Relaxed point defects in GaO (Aea2)

Each is one defect in a periodic cell, named by the atoms that it adds and removes. Nearby atoms may have rearranged, and its site needn't be the most stable one. Unless it was free, the lattice is the bulk crystal's, which may come from another functional.

One interstitial Ga atom (Ga33O32, charge +2, atomic moments summing to 0.8 μB), loosely relaxed in r2SCAN:
65
Lattice="0 0 10.1032 -10.943 0 0 -5.4715 -8.4013 5.0516" pbc="T T T"
O -7.516 -2.533 1.974
O -1.977 -2.427 1.963
O -4.768 -1.691 1.957
O -10.284 -1.535 2.016
Ga -11.327 -3.126 2.715
Ga -5.841 -3.06 2.702
Ga -3.16 -1.166 2.742
Ga -8.441 -1.133 2.757
Ga -0.392 -0.204 2.923
O -12.966 -6.719 4.484
O -7.519 -6.727 4.505
O -10.248 -5.876 4.493
O -4.773 -5.85 4.504
O -11.64 -2.527 4.497
O -6.186 -2.507 4.478
O -8.902 -1.683 4.509
O -3.442 -1.684 4.514
Ga -5.838 -7.242 5.131
Ga -11.31 -7.267 5.217
Ga -14.028 -5.357 5.226
Ga -8.585 -5.33 5.193
Ga -7.818 -3.062 5.238
Ga -2.374 -3.059 5.255
Ga -10.539 -1.217 5.307
Ga -5.118 -1.158 5.251
O -11.63 -6.73 7.008
O -14.393 -5.921 7.002
O -8.915 -5.815 7.004
O -7.496 -2.537 7.027
O -2.001 -2.486 7.016
O -4.757 -1.722 7.02
O -6.133 -6.861 7.053
O -10.224 -1.668 7.077
Ga -13.275 -7.219 7.772
Ga -8.023 -7.175 7.836
Ga -10.607 -5.34 7.753
Ga -5.073 -5.341 7.757
Ga -11.32 -3.06 7.773
Ga -5.843 -3.064 7.763
Ga -8.519 -1.14 7.763
Ga -3.113 -1.148 7.752
O -12.928 -6.677 9.54
O -10.184 -5.937 9.502
O -4.717 -5.915 9.532
O -3.427 -1.673 9.545
O -7.484 -6.662 9.568
O -11.622 -2.543 9.571
O -6.157 -2.545 9.554
O -8.878 -1.659 9.563
Ga -10.558 -1.131 10.165
Ga -11.287 -7.267 10.278
Ga -5.833 -7.179 10.34
Ga -14.01 -5.338 10.305
Ga -8.594 -5.311 10.304
Ga -7.824 -3.051 10.275
Ga -2.37 -3.03 10.292
Ga -5.098 -1.147 10.263
O -11.648 -6.716 12.057
O -6.166 -6.747 12.119
O -14.389 -5.894 12.071
O -8.901 -5.871 12.081
Ga -13.301 -7.252 12.803
Ga -7.869 -7.266 12.812
Ga -10.565 -5.398 12.808
Ga -5.092 -5.335 12.811

One interstitial Ga atom (Ga33O32, charge -2, atomic moments summing to 0.5 μB), loosely relaxed in r2SCAN:
65
Lattice="0 0 10.1032 -10.943 0 0 -5.4715 -8.4013 5.0516" pbc="T T T"
O -9.983 -2.196 1.704
O -7.37 -2.46 1.943
O -1.917 -2.391 1.922
O -4.658 -1.811 1.928
Ga -11.307 -3.157 2.687
Ga -5.784 -3.108 2.695
Ga -8.615 -1.239 2.741
Ga -3.07 -1.084 2.7
O -7.541 -6.914 4.394
O -12.924 -6.753 4.531
O -4.724 -6.021 4.45
O -11.632 -2.738 4.522
O -6.101 -2.591 4.497
O -8.845 -1.928 4.484
O -3.41 -1.69 4.477
O -10.164 -5.95 4.572
Ga -10.546 -1.248 5.075
Ga -5.891 -7.277 5.243
Ga -7.739 -3.216 5.247
Ga -2.403 -3.118 5.209
Ga -5.098 -1.165 5.196
Ga -11.269 -7.264 5.337
Ga -14.069 -5.424 5.26
Ga -8.396 -5.517 5.366
O -6.595 -6.192 6.624
O -10.251 -1.629 6.924
O -7.498 -2.564 7.013
O -2.064 -2.541 6.98
O -4.794 -1.697 6.984
O -11.721 -6.67 7.077
O -14.413 -5.924 7.051
O -9.062 -5.942 7.099
Ga -11.314 -2.984 7.693
Ga -8.565 -1.151 7.664
Ga -3.135 -1.16 7.697
Ga -13.356 -7.329 7.807
Ga -7.808 -7.186 7.838
Ga -10.657 -5.297 7.791
Ga -5.822 -3.105 7.784
Ga -5.154 -5.462 7.883
Ga -5.354 -8.179 8.202
O -11.687 -2.352 9.428
O -6.238 -2.431 9.51
O -3.48 -1.698 9.487
O -8.92 -1.594 9.463
O -13.066 -6.757 9.622
O -7.652 -6.545 9.631
O -10.403 -5.761 9.629
O -4.826 -5.335 9.912
Ga -5.84 -6.94 10.223
Ga -11.345 -7.265 10.282
Ga -8.724 -5.202 10.331
Ga -2.313 -2.973 10.259
Ga -7.901 -2.95 10.301
Ga -10.55 -1.155 10.331
Ga -5.113 -1.16 10.314
Ga -13.966 -5.254 10.381
O -11.582 -6.854 12.125
O -6.133 -6.769 12.086
O -8.909 -5.837 12.108
O -14.253 -5.811 12.178
Ga -7.851 -7.288 12.695
Ga -13.28 -7.283 12.845
Ga -5.06 -5.388 12.798
Ga -10.582 -5.442 12.911

One interstitial O atom (Ga32O33, charge +2), loosely relaxed in r2SCAN:
65
Lattice="0 0 10.1032 -10.943 0 0 -5.4715 -8.4013 5.0516" pbc="T T T"
O -2.001 -2.518 1.975
O -7.464 -2.413 1.963
O -10.223 -1.659 1.971
O -4.749 -1.707 1.992
Ga -11.276 -3.076 2.662
Ga -5.843 -3.056 2.711
Ga -3.099 -1.226 2.744
Ga -8.603 -1.129 2.738
O -13.048 -6.757 4.534
O -7.52 -6.711 4.506
O -10.257 -5.906 4.469
O -4.799 -5.86 4.512
O -11.585 -2.628 4.481
O -6.121 -2.558 4.519
O -8.84 -1.667 4.531
O -3.373 -1.685 4.532
Ga -5.838 -7.292 5.139
Ga -11.367 -7.234 5.243
Ga -14.086 -5.294 5.161
Ga -8.61 -5.348 5.214
Ga -7.777 -3.085 5.247
Ga -2.308 -3.062 5.25
Ga -5.06 -1.153 5.182
Ga -10.541 -1.324 5.288
O -6.284 -7.001 6.955
O -11.808 -6.613 6.991
O -8.971 -5.925 6.976
O -1.934 -2.502 7.017
O -10.114 -1.847 7.036
O -4.637 -1.581 6.99
O -3.543 -5.439 7.131
O -7.371 -2.622 7.073
O -4.852 -4.541 7.338
Ga -8.013 -7.344 7.7
Ga -10.594 -5.383 7.797
Ga -11.278 -3.111 7.823
Ga -5.68 -2.78 7.809
Ga -8.504 -1.209 7.764
Ga -2.97 -1.13 7.774
Ga -13.351 -7.196 7.883
Ga -5.628 -5.945 8.243
O -7.189 -6.506 9.358
O -10.053 -6.054 9.49
O -3.447 -1.689 9.528
O -12.823 -6.6 9.561
O -6.067 -2.63 9.596
O -11.635 -2.535 9.582
O -8.859 -1.696 9.554
O -4.574 -6.24 9.673
Ga -11.236 -7.283 10.32
Ga -8.508 -5.337 10.28
Ga -7.812 -3.035 10.317
Ga -2.376 -3.037 10.296
Ga -10.541 -1.156 10.264
Ga -5.075 -1.126 10.335
Ga -13.98 -5.34 10.365
Ga -5.781 -7.467 10.507
O -8.902 -5.922 12.028
O -11.632 -6.764 12.095
O -6.178 -6.724 12.138
O -14.355 -5.885 12.136
Ga -13.304 -7.286 12.831
Ga -10.567 -5.371 12.784
Ga -5.093 -5.334 12.82
Ga -7.857 -7.24 12.85

One interstitial O atom (Ga32O33, charge -2), loosely relaxed in r2SCAN:
65
Lattice="0 0 10.1032 -10.943 0 0 -5.4715 -8.4013 5.0516" pbc="T T T"
O -10.173 -1.822 1.947
O -7.455 -2.524 1.988
O -1.991 -2.52 1.986
O -4.718 -1.695 1.986
Ga -11.303 -3.109 2.748
Ga -5.794 -3.08 2.713
Ga -3.044 -1.104 2.717
Ga -8.582 -1.202 2.761
O -7.551 -6.855 4.303
O -4.694 -5.991 4.361
O -12.923 -6.722 4.512
O -11.645 -2.555 4.53
O -6.171 -2.565 4.503
O -8.917 -1.763 4.529
O -3.437 -1.706 4.499
O -10.175 -5.917 4.554
Ga -5.901 -7.209 5.153
Ga -14.069 -5.391 5.227
Ga -2.373 -3.085 5.243
Ga -5.111 -1.192 5.242
Ga -11.264 -7.25 5.288
Ga -7.839 -3.141 5.272
Ga -10.572 -1.151 5.301
Ga -8.386 -5.497 5.372
O -6.639 -6.049 6.434
O -14.449 -5.952 6.996
O -2.021 -2.57 7.039
O -4.763 -1.755 7.018
O -11.735 -6.735 7.052
O -9.044 -6.069 7.068
O -7.467 -2.55 7.054
O -10.191 -1.761 7.068
Ga -3.107 -1.172 7.72
Ga -13.387 -7.299 7.777
Ga -7.577 -7.243 7.769
Ga -5.202 -5.57 7.804
Ga -10.612 -5.4 7.777
Ga -5.8 -3.17 7.802
Ga -11.297 -3.091 7.788
Ga -8.541 -1.177 7.778
O -5.641 -7.434 8.151
O -11.626 -2.457 9.546
O -3.43 -1.684 9.531
O -13.014 -6.76 9.574
O -7.604 -6.709 9.622
O -10.342 -5.83 9.611
O -6.182 -2.503 9.563
O -8.891 -1.615 9.594
O -4.778 -5.646 9.762
Ga -5.78 -7.258 10.102
Ga -11.324 -7.279 10.302
Ga -13.99 -5.309 10.311
Ga -8.633 -5.319 10.273
Ga -7.849 -3.027 10.307
Ga -2.321 -3.025 10.289
Ga -5.087 -1.155 10.305
Ga -10.567 -1.103 10.352
O -6.142 -6.752 11.992
O -11.607 -6.796 12.116
O -8.925 -5.864 12.057
O -14.271 -5.831 12.112
Ga -7.827 -7.288 12.627
Ga -5.081 -5.389 12.703
Ga -13.3 -7.267 12.839
Ga -10.556 -5.405 12.889

One interstitial O atom (Ga32O33, charge -4), loosely relaxed in r2SCAN:
65
Lattice="0 0 10.1032 -10.943 0 0 -5.4715 -8.4013 5.0516" pbc="T T T"
O -10.186 -1.605 1.788
O -2.087 -2.506 1.985
O -4.909 -1.673 2.034
O -7.63 -2.972 2.305
Ga -8.387 -1.21 2.348
Ga -11.266 -2.922 2.587
Ga -3.197 -1.145 2.677
Ga -5.857 -3.14 2.822
O -11.65 -2.396 4.391
O -8.863 -1.564 4.36
O -12.922 -6.557 4.511
O -7.523 -6.41 4.508
O -3.44 -1.648 4.504
O -4.753 -5.878 4.603
O -10.28 -5.683 4.566
O -6.098 -2.563 4.609
Ga -11.278 -7.168 5.24
Ga -10.478 -1.099 5.153
Ga -14.035 -5.277 5.302
Ga -8.627 -5.117 5.334
Ga -2.293 -2.963 5.288
Ga -7.855 -2.815 5.32
Ga -5.093 -1.128 5.3
Ga -5.994 -7.202 5.355
O -10.146 -1.787 6.847
O -7.305 -2.095 6.961
O -11.637 -6.716 7.067
O -8.941 -5.879 7.056
O -14.361 -5.83 7.094
O -1.921 -2.452 7.068
O -4.631 -1.64 7.063
O -6.225 -6.618 7.161
Ga -5.832 -2.964 7.703
Ga -13.315 -7.281 7.804
Ga -7.885 -7.252 7.807
Ga -10.592 -5.351 7.846
Ga -5.089 -5.256 7.794
Ga -11.075 -3.048 7.896
Ga -3.014 -1.144 7.893
Ga -8.847 -1.186 8.186
O -9.027 -2.969 8.893
O -7.543 -6.888 9.642
O -12.94 -6.64 9.572
O -10.18 -5.928 9.607
O -4.778 -5.834 9.588
O -5.97 -2.802 9.566
O -11.726 -2.424 9.573
O -3.517 -1.605 9.648
Ga -10.51 -0.978 10.045
Ga -5.816 -7.248 10.322
Ga -14.05 -5.316 10.345
Ga -7.76 -3.107 10.304
Ga -2.438 -2.98 10.272
Ga -11.313 -7.232 10.359
Ga -8.487 -5.389 10.384
Ga -5.504 -1.154 10.365
O -7.561 -1.182 10.653
O -11.666 -6.653 12.123
O -6.182 -6.708 12.118
O -8.988 -5.992 12.129
O -14.381 -5.927 12.109
Ga -10.584 -5.268 12.83
Ga -13.308 -7.347 12.9
Ga -7.833 -7.222 12.934
Ga -5.06 -5.388 12.902

One interstitial O atom (Ga32O33, charge -1, atomic moments summing to 0.7 μB), loosely relaxed in r2SCAN:
65
Lattice="0 0 10.1032 -10.943 0 0 -5.4715 -8.4013 5.0516" pbc="T T T"
O -10.14 -1.895 1.853
O -7.439 -2.463 1.956
O -2.002 -2.5 1.954
O -4.725 -1.663 1.972
Ga -11.316 -3.109 2.693
Ga -5.803 -3.033 2.699
Ga -8.624 -1.168 2.715
Ga -3.052 -1.122 2.71
O -7.511 -6.769 4.47
O -12.969 -6.739 4.489
O -10.23 -5.911 4.516
O -4.752 -5.915 4.47
O -11.631 -2.695 4.517
O -6.145 -2.547 4.502
O -8.895 -1.785 4.471
O -3.424 -1.699 4.488
Ga -10.594 -1.225 5.127
Ga -5.85 -7.247 5.234
Ga -14.053 -5.379 5.229
Ga -7.813 -3.118 5.23
Ga -2.384 -3.094 5.223
Ga -5.092 -1.145 5.206
Ga -11.315 -7.269 5.253
Ga -8.554 -5.418 5.287
O -6.244 -6.512 6.914
O -11.69 -6.747 7.038
O -8.947 -5.971 7.045
O -14.389 -5.901 7.021
O -2.058 -2.562 7.017
O -7.491 -2.512 7.007
O -10.239 -1.736 6.969
O -4.768 -1.621 7.013
Ga -11.311 -3.081 7.72
Ga -8.602 -1.144 7.69
Ga -3.079 -1.142 7.733
Ga -13.358 -7.289 7.771
Ga -7.702 -7.28 7.835
Ga -10.584 -5.383 7.752
Ga -5.08 -5.292 7.751
Ga -5.823 -3.006 7.751
O -5.645 -8.399 8.832
O -11.651 -2.483 9.494
O -6.182 -2.498 9.543
O -3.445 -1.682 9.523
O -8.907 -1.622 9.503
O -13.001 -6.741 9.56
O -7.53 -6.579 9.574
O -10.298 -5.836 9.578
O -4.77 -5.703 9.577
Ga -5.827 -7.133 10.238
Ga -11.319 -7.26 10.276
Ga -14.011 -5.317 10.289
Ga -8.638 -5.27 10.301
Ga -7.863 -2.988 10.29
Ga -2.341 -3.026 10.265
Ga -10.569 -1.148 10.281
Ga -5.095 -1.143 10.286
O -11.643 -6.781 12.082
O -6.175 -6.661 12.065
O -8.931 -5.882 12.076
O -14.346 -5.844 12.08
Ga -13.329 -7.267 12.796
Ga -7.825 -7.247 12.771
Ga -10.596 -5.394 12.831
Ga -5.079 -5.325 12.802

Ga in place of one O atom (Ga33O31, charge +1), loosely relaxed in r2SCAN:
64
Lattice="0 0 10.1032 -10.943 0 0 -5.4715 -8.4013 5.0516" pbc="T T T"
O -7.483 -2.526 1.966
O -2.021 -2.509 2.04
O -10.244 -1.696 2.006
O -4.764 -1.719 1.989
Ga -11.296 -3.082 2.729
Ga -5.838 -3.086 2.727
Ga -8.573 -1.195 2.724
Ga -3.121 -1.155 2.743
O -12.998 -6.742 4.5
O -7.543 -6.738 4.487
O -10.268 -5.922 4.471
O -4.825 -5.93 4.515
O -11.616 -2.587 4.539
O -6.19 -2.558 4.514
O -8.896 -1.687 4.521
O -3.466 -1.749 4.507
Ga -11.332 -7.269 5.244
Ga -5.911 -7.313 5.218
Ga -8.619 -5.372 5.221
Ga -7.85 -3.093 5.245
Ga -2.353 -3.064 5.235
Ga -10.572 -1.157 5.234
Ga -5.126 -1.183 5.246
Ga -14.148 -5.528 5.374
O -6.23 -6.756 7.009
O -11.769 -6.613 6.986
O -8.98 -5.946 6.995
O -7.482 -2.604 7.048
O -1.967 -2.413 7.03
O -4.75 -1.712 7.03
O -10.183 -1.645 7.032
Ga -13.428 -7.258 7.709
Ga -5.044 -5.472 7.688
Ga -7.887 -7.274 7.776
Ga -10.585 -5.343 7.775
Ga -13.508 -4.349 7.772
Ga -5.797 -3.087 7.772
Ga -11.186 -2.976 7.835
Ga -8.501 -1.184 7.779
Ga -3.135 -1.092 7.797
O -13.011 -6.731 9.506
O -7.523 -6.735 9.55
O -10.262 -5.912 9.537
O -4.759 -5.927 9.514
O -8.938 -1.74 9.543
O -6.173 -2.566 9.551
O -11.653 -2.545 9.615
O -3.46 -1.712 9.562
Ga -11.345 -7.286 10.259
Ga -5.864 -7.277 10.279
Ga -8.597 -5.366 10.28
Ga -7.843 -3.088 10.292
Ga -10.572 -1.166 10.324
Ga -5.127 -1.178 10.316
Ga -14.068 -5.379 10.351
Ga -2.39 -3.052 10.383
O -11.702 -6.711 12.033
O -6.217 -6.736 12.061
O -14.446 -5.973 12.09
O -8.951 -5.886 12.061
Ga -13.318 -7.289 12.822
Ga -7.88 -7.233 12.8
Ga -10.614 -5.37 12.795
Ga -5.142 -5.384 12.825

Ga in place of one O atom (Ga33O31, charge +3), loosely relaxed in r2SCAN:
64
Lattice="0 0 10.1032 -10.943 0 0 -5.4715 -8.4013 5.0516" pbc="T T T"
O -7.529 -2.398 1.994
O -10.276 -1.605 1.984
O -4.766 -1.643 2.032
O -2.039 -2.53 2.051
Ga -11.262 -3.063 2.663
Ga -5.881 -3.007 2.691
Ga -8.649 -1.123 2.752
Ga -3.102 -1.139 2.759
O -12.988 -6.805 4.473
O -7.5 -6.737 4.515
O -10.256 -5.83 4.499
O -4.831 -5.741 4.489
Ga -13.984 -5.257 4.472
O -11.563 -2.605 4.505
O -6.15 -2.562 4.506
O -8.876 -1.633 4.539
O -3.38 -1.642 4.566
Ga -2.302 -3.032 5.118
Ga -5.798 -7.164 5.245
Ga -8.575 -5.341 5.206
Ga -7.823 -3.064 5.225
Ga -10.566 -1.209 5.239
Ga -11.303 -7.185 5.268
Ga -5.099 -1.228 5.286
O -6.13 -6.706 7.045
O -11.74 -6.563 7.034
O -8.909 -5.917 6.981
O -7.534 -2.516 7.02
O -4.712 -1.899 7.024
O -10.315 -1.682 7.042
O -2.112 -2.823 7.079
Ga -3.059 -4.545 7.392
Ga -7.832 -7.268 7.71
Ga -8.633 -1.179 7.747
Ga -10.484 -5.367 7.832
Ga -3.12 -1.225 7.808
Ga -13.186 -7.307 7.938
Ga -11.208 -3.075 7.891
Ga -5.95 -3.003 7.886
Ga -5.751 -5.363 8.3
O -7.204 -6.391 9.378
O -10.065 -6.028 9.542
O -9.016 -1.697 9.518
O -11.729 -2.419 9.57
O -6.271 -2.375 9.614
O -3.523 -1.751 9.572
O -12.857 -6.699 9.67
O -4.64 -5.988 9.708
Ga -8.517 -5.307 10.342
Ga -7.913 -2.967 10.342
Ga -10.614 -1.057 10.289
Ga -5.787 -7.352 10.353
Ga -11.18 -7.308 10.37
Ga -13.959 -5.354 10.447
Ga -2.387 -3.013 10.37
Ga -5.12 -1.081 10.363
O -11.599 -6.751 12.115
O -6.162 -6.817 12.107
O -8.873 -5.98 12.066
O -14.293 -5.745 12.339
Ga -13.248 -7.36 12.772
Ga -10.521 -5.361 12.799
Ga -5.25 -5.324 12.76
Ga -7.824 -7.331 12.864

Ga in place of one O atom (Ga33O31, charge -1), loosely relaxed in r2SCAN:
64
Lattice="0 0 10.1032 -10.943 0 0 -5.4715 -8.4013 5.0516" pbc="T T T"
O -7.517 -2.543 2.026
O -1.991 -2.484 2.024
O -10.225 -1.67 2.01
O -4.747 -1.731 1.993
Ga -8.543 -1.076 2.712
Ga -5.848 -3.073 2.752
Ga -11.279 -3.042 2.759
Ga -3.109 -1.157 2.763
O -12.833 -6.67 4.475
O -7.486 -6.677 4.502
O -4.707 -6.059 4.463
O -10.174 -5.857 4.507
O -6.203 -2.486 4.518
O -3.456 -1.775 4.527
O -8.972 -1.637 4.486
O -11.652 -2.571 4.56
Ga -11.196 -7.262 5.23
Ga -7.886 -2.971 5.237
Ga -10.633 -1.121 5.24
Ga -5.876 -7.299 5.263
Ga -8.529 -5.29 5.253
Ga -2.382 -3.156 5.278
Ga -5.093 -1.166 5.291
Ga -14.109 -5.682 5.523
O -8.82 -5.827 7.041
O -2.001 -2.435 7.042
O -7.599 -2.313 6.977
O -11.349 -6.915 7.093
O -6.141 -6.733 7.05
O -4.806 -1.715 7.08
O -10.317 -1.56 7.066
Ga -13.198 -7.143 7.617
Ga -13.714 -4.563 7.636
Ga -10.526 -5.337 7.75
Ga -5.168 -5.208 7.714
Ga -7.828 -7.244 7.771
Ga -11.244 -3.038 7.797
Ga -6.062 -3.023 7.799
Ga -3.155 -1.14 7.81
Ga -8.662 -1.025 7.805
O -4.802 -5.861 9.534
O -13.002 -6.848 9.558
O -7.541 -6.716 9.568
O -10.257 -5.85 9.56
O -11.637 -2.6 9.606
O -6.245 -2.443 9.599
O -8.964 -1.666 9.572
O -3.422 -1.736 9.586
Ga -11.302 -7.262 10.275
Ga -5.861 -7.225 10.27
Ga -14.043 -5.403 10.261
Ga -8.591 -5.324 10.291
Ga -7.881 -3.024 10.335
Ga -10.632 -1.183 10.334
Ga -5.074 -1.167 10.315
Ga -2.365 -3.111 10.37
O -11.647 -6.693 12.06
O -6.205 -6.72 12.072
O -14.407 -5.893 12.064
O -8.92 -5.875 12.077
Ga -13.299 -7.199 12.839
Ga -7.861 -7.242 12.827
Ga -5.104 -5.381 12.842
Ga -10.574 -5.339 12.826

Ga in place of one O atom (Ga33O31, charge -3), loosely relaxed in r2SCAN:
64
Lattice="0 0 10.1032 -10.943 0 0 -5.4715 -8.4013 5.0516" pbc="T T T"
O -1.943 -2.359 1.887
O -10.157 -1.774 1.877
O -4.749 -1.779 1.895
O -7.489 -2.656 1.96
Ga -8.495 -1.169 2.637
Ga -3.14 -1.1 2.629
Ga -5.81 -3.133 2.685
Ga -11.299 -3.041 2.662
O -6.182 -2.517 4.441
O -11.614 -2.439 4.399
O -8.957 -1.705 4.417
O -3.46 -1.556 4.427
O -12.898 -6.711 4.532
O -4.743 -5.953 4.53
O -7.52 -6.723 4.6
O -10.221 -5.854 4.594
Ga -2.392 -3.039 5
Ga -7.86 -3.005 5.191
Ga -5.112 -1.175 5.246
Ga -10.582 -1.109 5.203
Ga -11.273 -7.282 5.31
Ga -5.831 -7.265 5.321
Ga -14.02 -5.347 5.324
Ga -8.555 -5.306 5.322
O -1.919 -2.263 6.753
O -7.521 -2.312 6.897
O -4.775 -1.813 6.988
O -10.248 -1.654 6.985
O -6.15 -6.771 7.124
O -8.858 -5.778 7.125
O -11.365 -7.012 7.178
Ga -13.735 -4.925 7.609
Ga -11.379 -3.071 7.655
Ga -6.018 -3.13 7.727
Ga -3.137 -1.222 7.718
Ga -13.303 -7.215 7.84
Ga -7.862 -7.221 7.789
Ga -10.65 -5.361 7.787
Ga -8.631 -1.082 7.752
Ga -5.087 -5.323 7.892
O -11.702 -2.537 9.463
O -6.281 -2.454 9.507
O -3.466 -1.803 9.495
O -8.972 -1.729 9.501
O -7.623 -6.797 9.636
O -10.353 -5.844 9.629
O -5.011 -5.728 9.842
O -13.078 -7.078 9.871
Ga -14.071 -5.461 10.221
Ga -10.636 -1.195 10.248
Ga -5.102 -1.19 10.225
Ga -8.649 -5.365 10.322
Ga -2.375 -3.166 10.294
Ga -7.888 -3.082 10.262
Ga -11.313 -7.308 10.392
Ga -5.919 -7.254 10.372
O -14.379 -5.922 12.112
O -8.914 -5.863 12.15
O -11.575 -6.781 12.204
O -6.219 -6.821 12.202
Ga -5.082 -5.423 12.844
Ga -7.909 -7.289 12.915
Ga -13.295 -7.239 12.868
Ga -10.591 -5.344 12.898

Ga in place of one O atom (Ga33O31, charge +2, atomic moments summing to 0.7 μB), loosely relaxed in r2SCAN:
64
Lattice="0 0 10.1032 -10.943 0 0 -5.4715 -8.4013 5.0516" pbc="T T T"
O -2.011 -2.536 2.022
O -7.502 -2.435 2.01
O -10.25 -1.651 1.986
O -4.74 -1.7 2.009
Ga -11.258 -3.072 2.696
Ga -5.855 -3.049 2.731
Ga -8.611 -1.086 2.72
Ga -3.093 -1.174 2.75
O -12.912 -6.769 4.483
O -7.484 -6.706 4.513
O -10.219 -5.869 4.485
O -4.732 -5.879 4.542
O -11.602 -2.58 4.515
O -6.171 -2.532 4.522
O -3.415 -1.695 4.544
O -8.914 -1.613 4.51
Ga -11.235 -7.258 5.227
Ga -13.981 -5.432 5.19
Ga -8.559 -5.319 5.21
Ga -2.331 -3.08 5.156
Ga -7.858 -3.017 5.213
Ga -10.592 -1.169 5.236
Ga -5.826 -7.242 5.25
Ga -5.104 -1.176 5.255
O -11.589 -6.716 7.024
O -8.852 -5.884 7
O -7.56 -2.447 7.002
O -4.744 -1.787 7.034
O -10.313 -1.652 7.049
O -6.132 -6.771 7.061
O -2.096 -2.739 7.094
Ga -3.179 -4.391 7.648
Ga -7.851 -7.296 7.742
Ga -13.283 -7.166 7.721
Ga -10.491 -5.38 7.775
Ga -11.209 -3.083 7.828
Ga -5.974 -2.962 7.829
Ga -3.119 -1.169 7.804
Ga -8.642 -1.104 7.769
Ga -5.74 -5.334 8.169
O -7.307 -6.473 9.42
O -12.915 -6.693 9.529
O -10.145 -5.942 9.542
O -8.958 -1.667 9.547
O -4.73 -5.939 9.635
O -11.65 -2.521 9.575
O -6.218 -2.471 9.614
O -3.45 -1.723 9.575
Ga -11.259 -7.274 10.285
Ga -14.008 -5.382 10.345
Ga -8.553 -5.3 10.319
Ga -2.348 -3.041 10.346
Ga -10.603 -1.122 10.302
Ga -5.089 -1.143 10.344
Ga -5.819 -7.299 10.362
Ga -7.892 -2.989 10.351
O -6.144 -6.763 12.133
O -11.632 -6.73 12.065
O -8.881 -5.949 12.06
O -14.352 -5.842 12.146
Ga -13.289 -7.266 12.789
Ga -7.81 -7.279 12.848
Ga -10.539 -5.369 12.789
Ga -5.105 -5.341 12.837

Ga in place of one O atom (Ga33O31, charge -2, atomic moments summing to 0.7 μB), relaxed in r2SCAN:
64
Lattice="0 0 10.1032 -10.943 0 0 -5.4715 -8.4013 5.0516" pbc="T T T"
O -1.964 -2.42 1.932
O -4.744 -1.775 1.926
O -10.19 -1.735 1.931
O -7.5 -2.598 1.981
Ga -11.295 -3.051 2.698
Ga -5.83 -3.114 2.705
Ga -8.524 -1.125 2.664
Ga -3.125 -1.139 2.685
O -8.968 -1.671 4.44
O -12.873 -6.735 4.51
O -4.739 -6.016 4.5
O -11.633 -2.519 4.464
O -6.199 -2.51 4.463
O -3.471 -1.674 4.46
O -7.512 -6.709 4.563
O -10.208 -5.861 4.553
Ga -2.393 -3.107 5.13
Ga -7.88 -2.991 5.199
Ga -10.616 -1.132 5.219
Ga -11.228 -7.288 5.272
Ga -5.861 -7.298 5.299
Ga -8.549 -5.301 5.288
Ga -5.114 -1.178 5.255
Ga -14.058 -5.502 5.375
O -1.945 -2.305 6.844
O -7.554 -2.316 6.918
O -4.795 -1.774 7.017
O -10.274 -1.642 7.012
O -11.357 -6.972 7.138
O -6.141 -6.768 7.098
O -8.835 -5.809 7.085
Ga -13.745 -4.805 7.62
Ga -13.243 -7.18 7.72
Ga -11.347 -3.072 7.702
Ga -3.151 -1.189 7.745
Ga -7.848 -7.245 7.783
Ga -10.582 -5.352 7.769
Ga -5.143 -5.268 7.814
Ga -6.043 -3.078 7.752
Ga -8.652 -1.078 7.772
O -11.684 -2.581 9.515
O -6.276 -2.441 9.538
O -3.452 -1.791 9.517
O -8.981 -1.716 9.528
O -7.593 -6.772 9.609
O -10.312 -5.851 9.598
O -13.048 -6.97 9.716
O -4.923 -5.802 9.711
Ga -11.313 -7.294 10.332
Ga -5.903 -7.259 10.332
Ga -14.067 -5.44 10.271
Ga -8.624 -5.354 10.311
Ga -2.381 -3.151 10.314
Ga -7.888 -3.061 10.291
Ga -10.647 -1.208 10.28
Ga -5.084 -1.189 10.256
O -11.612 -6.758 12.137
O -6.221 -6.793 12.15
O -14.394 -5.926 12.107
O -8.919 -5.869 12.122
Ga -5.104 -5.418 12.842
Ga -7.9 -7.274 12.883
Ga -13.297 -7.25 12.854
Ga -10.592 -5.352 12.86

O in place of one Ga atom (Ga31O33, charge +1, atomic moments summing to 1.6 μB), loosely relaxed in r2SCAN:
64
Lattice="0 0 10.1032 -10.943 0 0 -5.4715 -8.4013 5.0516" pbc="T T T"
O -7.479 -2.478 1.937
O -2.082 -2.463 1.929
O -10.25 -1.786 1.91
O -4.845 -1.53 1.929
Ga -11.385 -3.074 2.676
Ga -5.821 -2.999 2.691
Ga -8.631 -1.191 2.697
Ga -3.132 -1.086 2.679
O -11.729 -2.48 4.435
O -3.511 -1.789 4.419
O -7.43 -6.642 4.548
O -10.255 -5.559 4.538
O -6.252 -2.409 4.459
O -9.006 -1.767 4.461
O -12.873 -7.225 4.62
O -4.58 -5.987 4.574
O -11.488 -7.644 4.939
Ga -2.374 -3.115 5.206
Ga -7.869 -3.029 5.23
Ga -10.627 -1.158 5.219
Ga -5.085 -1.18 5.221
Ga -5.796 -7.245 5.315
Ga -13.828 -5.524 5.316
Ga -8.591 -5.346 5.281
O -7.503 -2.526 6.999
O -2.126 -2.536 6.995
O -10.286 -1.761 6.979
O -4.794 -1.566 7.013
O -6.123 -6.664 7.091
O -14.247 -5.895 7.127
O -8.889 -5.838 7.081
Ga -11.401 -3.097 7.734
Ga -8.641 -1.199 7.738
Ga -7.805 -7.202 7.813
Ga -10.59 -5.408 7.806
Ga -5.013 -5.3 7.799
Ga -5.827 -2.994 7.75
Ga -3.098 -1.078 7.762
O -11.474 -7.055 7.945
Ga -13.326 -7.335 7.954
O -11.815 -2.446 9.467
O -6.29 -2.353 9.474
O -9.027 -1.75 9.494
O -7.516 -6.736 9.627
O -4.826 -5.778 9.624
O -3.6 -1.503 9.561
O -10.212 -5.634 9.701
O -13.233 -6.846 9.826
Ga -11.371 -7.041 10.081
Ga -5.818 -7.217 10.337
Ga -7.872 -3.022 10.272
Ga -2.521 -2.946 10.259
Ga -10.655 -1.183 10.263
Ga -5.308 -1.02 10.289
Ga -14.107 -5.284 10.394
Ga -8.496 -5.303 10.371
O -11.569 -6.79 12.022
O -6.089 -6.673 12.141
O -14.27 -5.806 12.222
O -8.841 -5.84 12.15
Ga -13.238 -7.344 12.712
Ga -10.553 -5.414 12.824
Ga -7.754 -7.202 12.864
Ga -5.011 -5.324 12.941
